Relaxed structures: P63/mmc LiO(10-12) on F-43m YPtSb(100)

3 cells of LiO(10-12) on 4 of YPtSb(100), with [10-1-1] along [01-1]; the film is strained by +0.1% and −0.2% in the plane and +0.2% along its normal. The learned potential PET-MAD placed the film on the substrate, for up to three pairs of terminations. DFT then relaxed up to 6 Å on each side of the interface, with the rest of the substrate held and the rest of the film rigid, and the same atoms of each slab alone.

The interface (96 Li, 96 O, 28 Pt, 28 Sb and 28 Y atoms), relaxed in r2SCAN+rVV10:
276
Lattice="0 9.285 0 -9.285 0 0 0 0 53.76" pbc="T T F"
Pt -9.282 2.327 6.741
Pt -4.64 6.97 6.741
Sb -6.891 2.325 7.828
Sb -2.387 2.326 7.823
Sb -7.029 6.968 7.823
Sb -2.248 6.967 7.828
Y -4.638 0.121 7.883
Y -4.639 4.53 7.882
Y -9.28 4.763 7.883
Y -9.281 9.173 7.882
Pt -6.965 0.004 9.505
Pt -2.321 0.003 9.506
Pt -6.964 4.645 9.506
Pt -2.323 4.646 9.505
Sb -9.282 0.001 11.146
Sb -4.639 0.003 11.146
Y -6.961 2.325 11.15
Y -2.32 2.324 11.148
Sb -9.282 4.645 11.146
Sb -4.639 4.644 11.146
Y -6.963 6.967 11.148
Y -2.318 6.967 11.15
Pt -4.643 2.321 12.773
Pt 0 2.321 12.773
Pt -4.643 6.964 12.773
Pt 0 6.964 12.773
Y -4.643 0 14.414
Y 0 0 14.414
Sb -6.964 2.321 14.414
Sb -2.321 2.321 14.414
Y -4.643 4.643 14.414
Y 0 4.643 14.414
Sb -6.964 6.964 14.414
Sb -2.321 6.964 14.414
Pt -6.964 0 16.055
Pt -2.321 0 16.055
Pt -6.964 4.643 16.055
Pt -2.321 4.643 16.055
Sb -4.643 0 17.697
Sb 0 0 17.697
Y -6.964 2.321 17.697
Y -2.321 2.321 17.697
Sb -4.643 4.643 17.697
Sb 0 4.643 17.697
Y -6.964 6.964 17.697
Y -2.321 6.964 17.697
Pt -4.643 2.321 19.338
Pt 0 2.321 19.338
Pt -4.643 6.964 19.338
Pt 0 6.964 19.338
Y -4.643 0 20.98
Y 0 0 20.98
Sb -6.964 2.321 20.98
Sb -2.321 2.321 20.98
Y -4.643 4.643 20.98
Y 0 4.643 20.98
Sb -6.964 6.964 20.98
Sb -2.321 6.964 20.98
Pt -6.964 0 22.621
Pt -2.321 0 22.621
Pt -6.964 4.643 22.621
Pt -2.321 4.643 22.621
Y -6.985 2.315 24.237
Y -2.31 2.314 24.19
Y -6.984 6.986 24.225
Y -2.303 6.97 24.188
Sb -4.63 0.021 24.336
Sb -4.663 4.649 24.307
Sb -0.018 0.022 24.414
Sb -9.27 4.653 24.355
Pt -4.642 2.319 25.896
Pt -0.019 2.403 25.935
Pt -4.615 7.038 25.917
Pt -0.027 6.992 25.977
Sb -2.347 2.758 27.205
Sb -2.321 6.842 27.272
Sb -6.97 7.135 27.331
Sb -6.968 2.066 27.392
Y -4.97 4.71 27.788
Y -4.477 0.046 27.982
Y -8.798 4.557 27.95
O -2.652 1.188 28.466
Y -0.771 0.087 28.69
Pt -2.163 4.74 28.817
Pt -7.263 9.182 28.886
O -5.032 5.285 29.712
O -8.646 1.215 29.852
O -8.224 4.614 29.984
Li -6.301 6.665 30.211
O -4.565 9.22 30.206
Li -3.625 6.345 30.464
O -7.702 7.906 30.507
O -1.354 8.56 30.494
O -1.885 5.547 30.593
Li -0.459 6.87 30.686
Li -5.853 4.066 30.816
Li -0.497 4.148 30.948
O -4.672 7.886 30.877
Li -3.08 3.867 31.14
O -7.749 3.966 31.219
Li -7.864 2.011 31.267
Li -2.997 8.758 31.305
Li -8.997 9.072 31.286
Li -6.244 8.805 31.376
Li -1.484 1.5 31.467
Li -4.607 1.559 31.472
O -1.591 3.241 32.025
O -4.657 3.348 31.96
O -6.228 1.071 32.505
O -3.093 0.926 32.572
O -0.017 1.059 32.657
Li -7.782 5.126 32.797
Li -1.665 5.05 32.788
Li -4.674 4.977 32.937
O -6.225 6.173 33.18
O -3.165 6.163 33.237
O -0.053 6.204 33.15
Li -5.916 2.949 33.338
Li -3.099 2.93 33.255
Li -7.77 7.607 33.344
Li -4.655 7.563 33.267
O -6.243 9.053 33.316
Li -0.33 2.973 33.384
Li -1.565 7.589 33.384
O -3.11 8.914 33.362
O -9.269 8.994 33.36
Li -4.648 0.84 33.721
Li -7.75 0.936 33.709
Li -1.584 0.869 33.732
O -0.034 4.954 34.034
O -6.268 4.923 34.063
O -3.149 4.93 34.142
O -4.646 2.528 34.735
O -7.756 2.557 34.733
O -1.607 2.549 34.768
Li -6.22 6.542 35.145
Li -3.125 6.542 35.145
Li -0.03 6.542 35.145
O -7.736 7.676 35.419
O -4.641 7.676 35.419
O -1.546 7.676 35.419
Li -7.765 4.479 35.509
Li -4.67 4.479 35.509
Li -1.575 4.479 35.509
Li -6.219 9.123 35.509
Li -3.124 9.123 35.509
Li -0.029 9.123 35.509
O -7.797 1.286 35.602
O -4.702 1.286 35.602
O -1.607 1.286 35.602
Li -6.22 2.419 35.877
Li -3.125 2.419 35.877
Li -0.03 2.419 35.877
O -7.796 6.448 36.335
O -4.701 6.448 36.335
O -1.605 6.448 36.335
O -6.191 4.07 36.879
O -3.096 4.07 36.879
O -0.001 4.07 36.879
Li -7.767 8.098 37.338
Li -4.672 8.098 37.338
Li -1.577 8.098 37.338
O -9.284 9.232 37.612
O -6.189 9.232 37.612
O -3.094 9.232 37.612
Li -7.766 1.394 37.702
Li -4.671 1.394 37.702
Li -1.576 1.394 37.702
Li -6.218 6.036 37.702
Li -3.123 6.036 37.702
Li -0.028 6.036 37.702
O -6.249 2.842 37.795
O -3.154 2.842 37.795
O -0.059 2.842 37.795
Li -7.768 3.975 38.07
Li -4.673 3.975 38.07
Li -1.578 3.975 38.07
O -6.248 8.005 38.528
O -3.153 8.005 38.528
O -0.058 8.005 38.528
O -7.739 5.626 39.072
O -4.644 5.626 39.072
O -1.548 5.626 39.072
Li -6.22 0.37 39.531
Li -3.125 0.37 39.531
Li -0.03 0.37 39.531
O -7.736 1.504 39.805
O -4.641 1.504 39.805
O -1.546 1.504 39.805
Li -6.219 2.95 39.895
Li -3.124 2.95 39.895
Li -0.029 2.95 39.895
Li -7.765 7.592 39.895
Li -4.67 7.592 39.895
Li -1.575 7.592 39.895
O -7.797 4.398 39.987
O -4.702 4.398 39.987
O -1.607 4.398 39.987
Li -6.22 5.531 40.263
Li -3.125 5.531 40.263
Li -0.03 5.531 40.263
O -7.796 0.276 40.721
O -4.701 0.276 40.721
O -1.605 0.276 40.721
O -6.191 7.183 41.265
O -3.096 7.183 41.265
O -0.001 7.183 41.265
Li -7.767 1.926 41.724
Li -4.672 1.926 41.724
Li -1.577 1.926 41.724
O -9.284 3.06 41.998
O -6.189 3.06 41.998
O -3.094 3.06 41.998
Li -7.766 4.506 42.087
Li -4.671 4.506 42.087
Li -1.576 4.506 42.087
Li -6.218 9.148 42.088
Li -3.123 9.148 42.088
Li -0.028 9.148 42.088
O -6.249 5.955 42.18
O -3.154 5.955 42.18
O -0.059 5.955 42.18
Li -7.768 7.088 42.456
Li -4.673 7.088 42.456
Li -1.578 7.088 42.456
O -6.218 1.811 42.882
O -3.123 1.811 42.882
O -0.028 1.811 42.882
O -7.766 8.794 43.492
O -4.67 8.794 43.492
O -1.576 8.794 43.492
Li -6.214 3.52 43.82
Li -3.119 3.52 43.82
Li -0.024 3.52 43.82
Li -7.768 1.458 44.218
Li -4.673 1.458 44.218
Li -1.577 1.458 44.218
O -7.759 4.61 44.169
O -4.664 4.61 44.169
O -1.569 4.61 44.169
Li -6.217 6.069 44.304
Li -3.122 6.069 44.304
Li -0.027 6.069 44.304
O -7.768 7.53 44.345
O -4.673 7.53 44.345
O -1.578 7.53 44.345
Li -6.219 8.648 44.683
Li -3.124 8.648 44.683
Li -0.029 8.648 44.683
O -7.762 3.331 44.989
O -4.667 3.331 44.989
O -1.572 3.331 44.989
O -6.22 1.103 45.818
O -3.125 1.103 45.818
O -0.03 1.103 45.818
Li -6.215 3.213 46.158
Li -3.12 3.213 46.158
Li -0.025 3.213 46.158
Li -7.764 5.057 46.185
Li -4.669 5.057 46.185
Li -1.574 5.057 46.185
O -6.214 6.168 46.311
O -3.119 6.168 46.311
O -0.024 6.168 46.311
Li -7.762 7.408 46.431
Li -4.667 7.408 46.431
Li -1.572 7.408 46.431
O -6.218 9.053 46.587
O -3.123 9.053 46.587
O -0.028 9.053 46.587
Li -7.767 0.74 46.852
Li -4.672 0.74 46.852
Li -1.577 0.74 46.852
O -6.216 4.853 47.072
O -3.121 4.853 47.072
O -0.026 4.853 47.072

The strained slab of P63/mmc LiO(10-12) alone (96 Li and 96 O atoms), relaxed in r2SCAN+rVV10:
192
Lattice="0 9.285 0 -9.285 0 0 0 0 30.24" pbc="T T F"
O -7.772 8.778 6.83
O -4.677 8.778 6.831
O -1.583 8.778 6.83
Li -6.224 3.679 7.053
Li -3.129 3.679 7.053
Li -0.034 3.678 7.053
O -7.772 4.624 7.326
O -4.677 4.625 7.326
O -1.582 4.624 7.326
Li -6.225 6.261 7.462
Li -3.13 6.261 7.462
Li -0.035 6.261 7.462
O -7.772 7.468 7.602
O -4.678 7.468 7.602
O -1.583 7.468 7.602
Li -7.772 1.165 7.719
Li -4.678 1.166 7.719
Li -1.583 1.165 7.719
Li -6.225 8.589 7.729
Li -3.13 8.589 7.73
Li -0.035 8.589 7.729
O -7.771 3.275 8.08
O -4.676 3.275 8.08
O -1.581 3.275 8.08
O -6.226 1.048 8.908
O -3.131 1.048 8.908
O -0.036 1.048 8.907
Li -7.771 5.022 9.222
Li -4.676 5.022 9.222
Li -1.581 5.022 9.222
O -6.221 6.127 9.573
O -3.126 6.127 9.573
O -0.031 6.127 9.573
Li -7.77 7.591 9.583
Li -4.675 7.591 9.584
Li -1.58 7.591 9.583
Li -6.221 2.925 9.667
Li -3.126 2.925 9.667
Li -0.031 2.925 9.667
O -6.228 9.055 9.734
O -3.133 9.055 9.734
O -0.038 9.055 9.734
Li -7.775 0.863 10.085
Li -4.68 0.863 10.085
Li -1.584 0.863 10.085
O -6.225 4.859 10.427
O -3.13 4.859 10.427
O -0.035 4.859 10.427
O -7.771 2.558 11.04
O -4.676 2.558 11.039
O -1.581 2.558 11.04
Li -6.223 6.567 11.467
Li -3.128 6.567 11.467
Li -0.033 6.567 11.467
O -7.74 7.701 11.741
O -4.645 7.701 11.741
O -1.55 7.701 11.741
Li -7.769 4.505 11.831
Li -4.674 4.505 11.831
Li -1.579 4.505 11.831
Li -6.222 9.148 11.83
Li -3.127 9.148 11.83
Li -0.032 9.148 11.83
O -7.8 1.311 11.923
O -4.705 1.311 11.923
O -1.61 1.311 11.923
Li -6.224 2.444 12.199
Li -3.129 2.444 12.199
Li -0.034 2.444 12.199
O -7.799 6.473 12.656
O -4.704 6.473 12.656
O -1.609 6.473 12.656
O -6.195 4.095 13.201
O -3.1 4.095 13.201
O -0.005 4.095 13.201
Li -7.771 8.124 13.66
Li -4.676 8.124 13.66
Li -1.581 8.124 13.66
O -6.192 9.258 13.933
O -3.097 9.258 13.933
O -0.002 9.258 13.933
Li -7.77 1.419 14.023
Li -4.675 1.419 14.023
Li -1.58 1.419 14.023
Li -6.221 6.061 14.024
Li -3.126 6.061 14.024
Li -0.031 6.061 14.024
O -6.253 2.867 14.116
O -3.158 2.867 14.116
O -0.063 2.867 14.116
Li -7.771 4 14.392
Li -4.676 4 14.392
Li -1.581 4 14.392
O -6.252 8.03 14.849
O -3.157 8.03 14.849
O -0.062 8.03 14.849
O -7.742 5.652 15.394
O -4.647 5.652 15.394
O -1.552 5.652 15.394
Li -6.223 0.395 15.852
Li -3.128 0.395 15.852
Li -0.033 0.395 15.852
O -7.74 1.529 16.126
O -4.645 1.529 16.126
O -1.55 1.529 16.126
Li -6.222 2.975 16.216
Li -3.127 2.975 16.216
Li -0.032 2.975 16.216
Li -7.769 7.617 16.216
Li -4.674 7.617 16.216
Li -1.579 7.617 16.216
O -7.8 4.423 16.309
O -4.705 4.423 16.309
O -1.61 4.423 16.309
Li -6.224 5.557 16.584
Li -3.129 5.557 16.584
Li -0.034 5.557 16.584
O -7.799 0.301 17.042
O -4.704 0.301 17.042
O -1.609 0.301 17.042
O -6.195 7.208 17.586
O -3.1 7.208 17.586
O -0.005 7.208 17.586
Li -7.771 1.951 18.045
Li -4.676 1.951 18.045
Li -1.581 1.951 18.045
O -6.192 3.085 18.319
O -3.097 3.085 18.319
O -0.002 3.085 18.319
Li -7.77 4.531 18.409
Li -4.675 4.531 18.409
Li -1.58 4.531 18.409
Li -6.221 9.173 18.409
Li -3.126 9.173 18.409
Li -0.031 9.173 18.409
O -6.253 5.98 18.502
O -3.158 5.98 18.502
O -0.063 5.98 18.502
Li -7.771 7.113 18.777
Li -4.676 7.113 18.777
Li -1.581 7.113 18.777
O -6.222 1.836 19.203
O -3.127 1.836 19.203
O -0.032 1.836 19.203
O -7.769 8.819 19.814
O -4.674 8.819 19.814
O -1.579 8.819 19.814
Li -6.218 3.545 20.141
Li -3.123 3.545 20.141
Li -0.028 3.545 20.141
Li -7.771 1.484 20.539
Li -4.676 1.484 20.539
Li -1.581 1.484 20.539
O -7.763 4.635 20.491
O -4.668 4.635 20.491
O -1.573 4.635 20.491
Li -6.221 6.094 20.626
Li -3.126 6.094 20.626
Li -0.031 6.094 20.626
O -7.772 7.555 20.666
O -4.677 7.555 20.666
O -1.582 7.555 20.666
Li -6.223 8.673 21.004
Li -3.128 8.673 21.004
Li -0.033 8.673 21.004
O -7.766 3.356 21.311
O -4.671 3.356 21.311
O -1.576 3.356 21.311
O -6.223 1.128 22.139
O -3.128 1.128 22.139
O -0.033 1.128 22.139
Li -6.219 3.238 22.48
Li -3.124 3.238 22.48
Li -0.029 3.238 22.48
Li -7.768 5.082 22.506
Li -4.673 5.082 22.506
Li -1.577 5.082 22.506
O -6.218 6.193 22.632
O -3.123 6.193 22.632
O -0.028 6.193 22.632
Li -7.766 7.433 22.752
Li -4.671 7.433 22.752
Li -1.576 7.433 22.752
O -6.222 9.078 22.909
O -3.127 9.078 22.909
O -0.032 9.078 22.909
Li -7.771 0.765 23.173
Li -4.676 0.765 23.173
Li -1.581 0.765 23.173
O -6.22 4.878 23.393
O -3.125 4.878 23.393
O -0.03 4.878 23.393
